Relaxed crystal structures

TiGeSi (C2/c), relaxed in r2SCAN:
{"group": "C2/c", "cell": {"a": 4.901, "b": 8.438, "c": 4.963, "beta": 119.43}, "sites": [["Ti", "4e", 0, 0.1237, 0.25], ["Ge", "4e", 0, 0.7927, 0.25], ["Si", "4e", 0, 0.4634, 0.25]]}

ZrSnSi (C2/c), relaxed in r2SCAN:
{"group": "C2/c", "cell": {"a": 5.37, "b": 9.291, "c": 5.484, "beta": 119.72}, "sites": [["Zr", "4e", 0, 0.1154, 0.25], ["Sn", "4e", 0, 0.7874, 0.25], ["Si", "4e", 0, 0.463, 0.25]]}

TiPbSi (C2/c), relaxed in r2SCAN:
{"group": "C2/c", "cell": {"a": 4.992, "b": 11.944, "c": 4.953, "beta": 117.37}, "sites": [["Ti", "4e", 0, 0.0626, 0.25], ["Pb", "4e", 0, 0.8119, 0.25], ["Si", "4e", 0, 0.492, 0.25]]}

TiSnSi (C2/c), relaxed in r2SCAN:
{"group": "C2/c", "cell": {"a": 5.058, "b": 9.192, "c": 5.164, "beta": 117.54}, "sites": [["Ti", "4e", 0, 0.1035, 0.25], ["Sn", "4e", 0, 0.7902, 0.25], ["Si", "4e", 0, 0.4714, 0.25]]}

TiSnSi (C2/c), relaxed in PBEsol:
{"group": "C2/c", "cell": {"a": 5.109, "b": 8.84, "c": 5.231, "beta": 119.25}, "sites": [["Ti", "4e", 0, 0.1186, 0.25], ["Sn", "4e", 0, 0.7968, 0.25], ["Si", "4e", 0, 0.4598, 0.25]]}

ZrGeSi (C2/c), relaxed in r2SCAN:
{"group": "C2/c", "cell": {"a": 5.182, "b": 8.856, "c": 5.218, "beta": 119.68}, "sites": [["Zr", "4e", 0, 0.1235, 0.25], ["Ge", "4e", 0, 0.7837, 0.25], ["Si", "4e", 0, 0.4705, 0.25]]}
